Relaxed structures: R-3m MgCN2(01-12) on P41212 SiO2(101)

5 cells of MgCN2(01-12) on 2 of SiO2(101), with [01-1-1] along [010]; the film is strained by +4.3% and −2.2% in the plane and +0.9% along its normal. The learned potential PET-MAD placed the film on the substrate, for up to three pairs of terminations. DFT then relaxed up to 6 Å on each side of the interface, with the rest of the substrate held and the rest of the film rigid, and the same atoms of each slab alone.

The interface (35 C, 35 Mg, 70 N, 80 O and 40 Si atoms), relaxed in r2SCAN+rVV10:
260
Lattice="4.9536 0 0 0 16.9154 0 0 0 51.2" pbc="T T F"
O 3.907 5.023 6.798
O 3.907 13.48 6.798
Si 4.208 5.911 8.013
O 3.921 7.579 7.952
Si 4.208 14.369 8.013
O 3.921 16.037 7.952
O 0.823 5.942 8.553
O 0.823 14.4 8.553
O 2.117 0.856 8.764
O 4.556 1.629 8.763
O 2.117 9.314 8.764
O 4.556 10.087 8.763
Si 1.109 2.041 8.871
Si 1.109 10.499 8.871
Si 3.637 0.254 8.999
Si 3.637 8.712 8.999
O 1.571 3.469 9.216
O 1.571 11.927 9.216
O 3.326 5.465 9.375
O 3.326 13.923 9.375
Si 1.78 5.123 9.508
Si 1.78 13.581 9.508
O 3.789 8.297 10.541
O 3.789 16.755 10.541
O 1.321 5.317 11.033
O 1.321 13.775 11.033
Si 3.987 0.318 12.079
O 3.653 1.9 12.081
Si 3.987 8.776 12.079
O 3.653 10.358 12.081
O 0.569 0.077 12.511
Si 0.964 4.868 12.522
O 0.569 8.535 12.511
Si 0.964 13.326 12.522
O 4.385 4.381 12.615
O 4.385 12.838 12.615
O 1.908 3.646 12.988
O 1.908 12.104 12.988
Si 3.441 3.158 13.081
O 3.046 7.95 13.091
Si 3.441 11.616 13.081
O 3.046 16.408 13.091
O 1.174 6.131 13.501
Si 1.513 7.708 13.525
O 1.174 14.589 13.501
Si 1.513 16.166 13.525
O 3.779 2.687 14.586
O 3.779 11.144 14.586
O 1.302 8.242 15.032
O 1.302 16.699 15.032
Si 3.989 3.22 16.092
O 3.651 4.797 16.117
Si 3.989 11.678 16.092
O 3.651 13.255 16.117
O 0.569 2.978 16.526
Si 0.964 7.77 16.537
O 0.569 11.436 16.526
Si 0.964 16.227 16.537
O 4.385 7.282 16.63
O 4.385 15.74 16.63
O 1.908 6.547 17.003
O 1.908 15.005 17.003
O 3.046 2.393 17.107
Si 3.441 6.06 17.096
O 3.046 10.851 17.107
Si 3.441 14.517 17.096
O 1.174 0.575 17.516
Si 1.513 2.152 17.54
O 1.174 9.033 17.516
Si 1.513 10.61 17.54
O 3.779 5.588 18.601
O 3.779 14.046 18.601
O 1.302 2.685 19.047
O 1.302 11.143 19.047
Si 3.989 6.121 20.107
O 3.651 7.698 20.132
Si 3.989 14.579 20.107
O 3.651 16.156 20.132
O 0.569 5.88 20.541
O 0.569 14.337 20.541
O 4.385 1.726 20.645
Si 0.964 2.213 20.552
O 4.385 10.183 20.645
Si 0.964 10.671 20.552
O 1.908 0.991 21.018
O 1.908 9.449 21.018
Si 3.441 0.503 21.111
O 3.046 5.295 21.122
Si 3.441 8.961 21.111
O 3.046 13.752 21.122
O 1.16 3.476 21.53
O 1.17 11.929 21.531
Si 1.518 5.046 21.605
Si 1.514 13.501 21.554
O 3.801 0.042 22.585
O 3.773 8.54 22.595
O 1.331 13.935 23.103
O 1.439 5.373 23.216
O 0.914 8.267 24.007
Si 4.317 0.265 24.081
Si 4.336 8.762 24.073
O 0.898 16.682 24.12
O 4.13 1.844 24.463
O 4.124 10.313 24.537
Si 1.179 13.357 24.595
Si 1.377 4.984 24.8
O 2.144 12.084 24.902
O 4.626 12.86 24.883
O 3.417 7.816 24.986
O 3.394 16.235 24.994
O 4.932 4.268 25.17
O 2.432 3.811 25.276
Si 1.828 7.942 25.325
Si 3.648 11.642 25.28
Si 3.878 3.093 25.445
Si 1.815 16.171 25.374
O 1.507 6.336 25.721
O 1.517 14.545 25.65
O 1.485 9.077 26.355
O 1.463 0.16 26.602
N 3.899 2.47 27.095
N 3.658 11.531 27.053
C 4.735 11.634 27.683
C 4.829 2.108 27.85
N 3.543 5.175 27.906
N 3.414 15.057 27.886
N 3.556 8.255 28.004
Mg 2.131 9.729 28.038
Mg 2.064 13.529 28.174
Mg 2.303 3.536 28.256
C 4.679 5.101 28.29
Mg 2.203 6.695 28.308
N 0.8 11.748 28.322
C 4.531 15.043 28.333
Mg 1.987 16.627 28.318
C 4.673 8.243 28.435
N 0.728 1.81 28.649
N 0.892 4.997 28.689
N 0.72 15.02 28.807
N 0.867 8.232 28.888
N 2.6 10.158 30.245
N 2.628 3.242 30.321
N 2.561 13.335 30.281
N 2.55 16.877 30.316
N 2.574 6.63 30.484
Mg 1.221 1.637 30.819
C 3.734 3.257 30.842
Mg 1.227 4.999 30.845
C 3.698 10.102 30.78
Mg 1.225 11.68 30.836
C 3.668 13.344 30.807
C 3.669 16.84 30.82
C 3.699 6.624 30.944
Mg 1.23 8.319 30.884
Mg 1.176 15.069 30.865
N 4.803 10.05 31.322
N 4.775 13.356 31.336
N 4.78 16.802 31.33
N 4.841 3.266 31.359
N 4.833 6.617 31.407
N 1.672 1.628 32.955
N 1.672 5.011 32.955
N 1.672 8.394 32.955
N 1.672 11.777 32.955
N 1.672 15.16 32.955
C 2.772 1.516 33.475
Mg 0.298 3.211 33.475
C 2.772 4.899 33.475
Mg 0.298 6.594 33.475
C 2.772 8.283 33.475
Mg 0.298 9.977 33.475
C 2.772 11.666 33.475
Mg 0.298 13.36 33.475
C 2.772 15.049 33.475
Mg 0.298 16.744 33.475
N 3.87 1.407 33.995
N 3.87 4.79 33.995
N 3.87 8.173 33.995
N 3.87 11.556 33.995
N 3.87 14.939 33.995
N 0.657 3.319 35.589
N 0.657 6.702 35.589
N 0.657 10.085 35.589
N 0.657 13.469 35.589
N 0.657 16.852 35.589
Mg 4.236 1.52 36.108
C 1.756 3.208 36.109
Mg 4.236 4.903 36.108
C 1.756 6.591 36.109
Mg 4.236 8.286 36.108
C 1.756 9.974 36.109
Mg 4.236 11.669 36.108
C 1.756 13.357 36.109
Mg 4.236 15.052 36.108
C 1.756 16.74 36.109
N 2.855 3.098 36.628
N 2.855 6.481 36.628
N 2.855 9.864 36.628
N 2.855 13.248 36.628
N 2.855 16.631 36.628
N 4.595 1.628 38.223
N 4.595 5.011 38.223
N 4.595 8.394 38.223
N 4.595 11.777 38.223
N 4.595 15.16 38.223
C 0.741 1.516 38.742
Mg 3.22 3.211 38.742
C 0.741 4.899 38.742
Mg 3.22 6.594 38.742
C 0.741 8.283 38.742
Mg 3.22 9.977 38.742
C 0.741 11.666 38.742
Mg 3.22 13.36 38.742
C 0.741 15.049 38.742
Mg 3.22 16.744 38.742
N 1.839 1.407 39.262
N 1.839 4.79 39.262
N 1.839 8.173 39.262
N 1.839 11.556 39.262
N 1.839 14.939 39.262
N 3.664 3.168 40.861
N 3.664 6.551 40.861
N 3.664 9.934 40.861
N 3.664 13.317 40.861
N 3.664 16.7 40.861
C 4.789 3.158 41.335
C 4.789 6.541 41.335
C 4.789 9.924 41.335
C 4.789 13.307 41.335
C 4.789 16.691 41.335
Mg 2.31 1.462 41.39
Mg 2.31 4.845 41.39
Mg 2.31 8.228 41.39
Mg 2.31 11.611 41.39
Mg 2.31 14.994 41.39
N 0.956 3.149 41.815
N 0.956 6.532 41.815
N 0.956 9.915 41.815
N 0.956 13.298 41.815
N 0.956 16.681 41.815
N 2.659 1.46 43.589
N 2.659 4.843 43.589
N 2.659 8.226 43.589
N 2.659 11.609 43.589
N 2.659 14.992 43.589
Mg 1.262 3.151 43.912
Mg 1.262 6.534 43.912
Mg 1.262 9.917 43.912
Mg 1.262 13.3 43.912
Mg 1.262 16.683 43.912
C 3.823 1.461 44.015
C 3.823 4.844 44.015
C 3.823 8.227 44.015
C 3.823 11.61 44.015
C 3.823 14.993 44.015
N 0.015 1.462 44.409
N 0.015 4.845 44.409
N 0.015 8.228 44.409
N 0.015 11.611 44.409
N 0.015 14.994 44.409

The strained slab of R-3m MgCN2(01-12) alone (35 C, 35 Mg and 70 N atoms), relaxed in r2SCAN+rVV10:
140
Lattice="4.9536 0 0 0 16.9154 0 0 0 30.24" pbc="T T F"
N 3.506 1.585 6.808
N 3.506 4.968 6.807
N 3.506 8.351 6.808
N 3.506 11.734 6.807
N 3.506 15.117 6.808
C 4.652 1.583 7.212
C 4.652 4.966 7.212
C 4.652 8.349 7.212
C 4.652 11.732 7.212
C 4.652 15.115 7.212
Mg 2.264 3.275 7.328
Mg 2.264 6.658 7.328
Mg 2.264 10.041 7.328
Mg 2.264 13.424 7.328
Mg 2.264 16.807 7.328
N 0.863 1.58 7.636
N 0.864 4.963 7.635
N 0.863 8.346 7.636
N 0.863 11.729 7.635
N 0.863 15.112 7.636
N 2.568 3.28 9.413
N 2.568 6.663 9.413
N 2.568 10.046 9.413
N 2.568 13.429 9.413
N 2.568 16.812 9.413
Mg 1.216 1.58 9.839
Mg 1.216 4.963 9.839
Mg 1.216 8.346 9.839
Mg 1.216 11.729 9.839
Mg 1.216 15.112 9.839
C 3.695 3.268 9.886
C 3.695 6.651 9.886
C 3.695 10.035 9.886
C 3.695 13.418 9.886
C 3.695 16.801 9.886
N 4.823 3.257 10.358
N 4.823 6.64 10.358
N 4.823 10.023 10.358
N 4.823 13.406 10.358
N 4.823 16.789 10.358
N 1.678 1.633 11.966
N 1.678 5.016 11.966
N 1.678 8.399 11.966
N 1.678 11.782 11.966
N 1.678 15.165 11.966
C 2.777 1.521 12.486
Mg 0.303 3.216 12.485
C 2.777 4.904 12.486
Mg 0.303 6.599 12.485
C 2.777 8.287 12.486
Mg 0.303 9.982 12.485
C 2.777 11.671 12.486
Mg 0.303 13.365 12.485
C 2.777 15.054 12.486
Mg 0.303 16.748 12.485
N 3.876 1.412 13.005
N 3.876 4.795 13.005
N 3.876 8.178 13.005
N 3.876 11.561 13.005
N 3.876 14.944 13.005
N 0.662 3.324 14.6
N 0.662 6.707 14.6
N 0.662 10.09 14.6
N 0.662 13.473 14.6
N 0.662 16.857 14.6
Mg 4.241 1.525 15.119
C 1.761 3.213 15.119
Mg 4.241 4.908 15.119
C 1.761 6.596 15.119
Mg 4.241 8.291 15.119
C 1.761 9.979 15.119
Mg 4.241 11.674 15.119
C 1.761 13.362 15.119
Mg 4.241 15.057 15.119
C 1.761 16.745 15.119
N 2.86 3.103 15.639
N 2.86 6.486 15.639
N 2.86 9.869 15.639
N 2.86 13.252 15.639
N 2.86 16.636 15.639
N 4.6 1.633 17.233
N 4.6 5.016 17.233
N 4.6 8.399 17.233
N 4.6 11.782 17.233
N 4.6 15.165 17.233
C 0.746 1.521 17.753
Mg 3.225 3.216 17.753
C 0.746 4.904 17.753
Mg 3.225 6.599 17.753
C 0.746 8.287 17.753
Mg 3.225 9.982 17.753
C 0.746 11.671 17.753
Mg 3.225 13.365 17.753
C 0.746 15.054 17.753
Mg 3.225 16.748 17.753
N 1.844 1.412 18.272
N 1.844 4.795 18.272
N 1.844 8.178 18.272
N 1.844 11.561 18.272
N 1.844 14.944 18.272
N 3.669 3.173 19.872
N 3.669 6.556 19.872
N 3.669 9.939 19.872
N 3.669 13.322 19.872
N 3.669 16.705 19.872
C 4.795 3.163 20.345
C 4.795 6.546 20.345
C 4.795 9.929 20.345
C 4.795 13.312 20.345
C 4.795 16.695 20.345
Mg 2.316 1.467 20.4
Mg 2.316 4.85 20.4
Mg 2.316 8.233 20.4
Mg 2.316 11.616 20.4
Mg 2.316 14.999 20.4
N 0.961 3.154 20.825
N 0.961 6.537 20.825
N 0.961 9.92 20.825
N 0.961 13.303 20.825
N 0.961 16.686 20.825
N 2.664 1.465 22.6
N 2.664 4.848 22.6
N 2.664 8.231 22.6
N 2.664 11.614 22.6
N 2.664 14.997 22.6
Mg 1.267 3.156 22.923
Mg 1.267 6.539 22.923
Mg 1.267 9.922 22.923
Mg 1.267 13.305 22.923
Mg 1.267 16.688 22.923
C 3.828 1.466 23.026
C 3.828 4.849 23.026
C 3.828 8.232 23.026
C 3.828 11.615 23.026
C 3.828 14.998 23.026
N 0.02 1.466 23.42
N 0.02 4.85 23.42
N 0.02 8.233 23.42
N 0.02 11.616 23.42
N 0.02 14.999 23.42
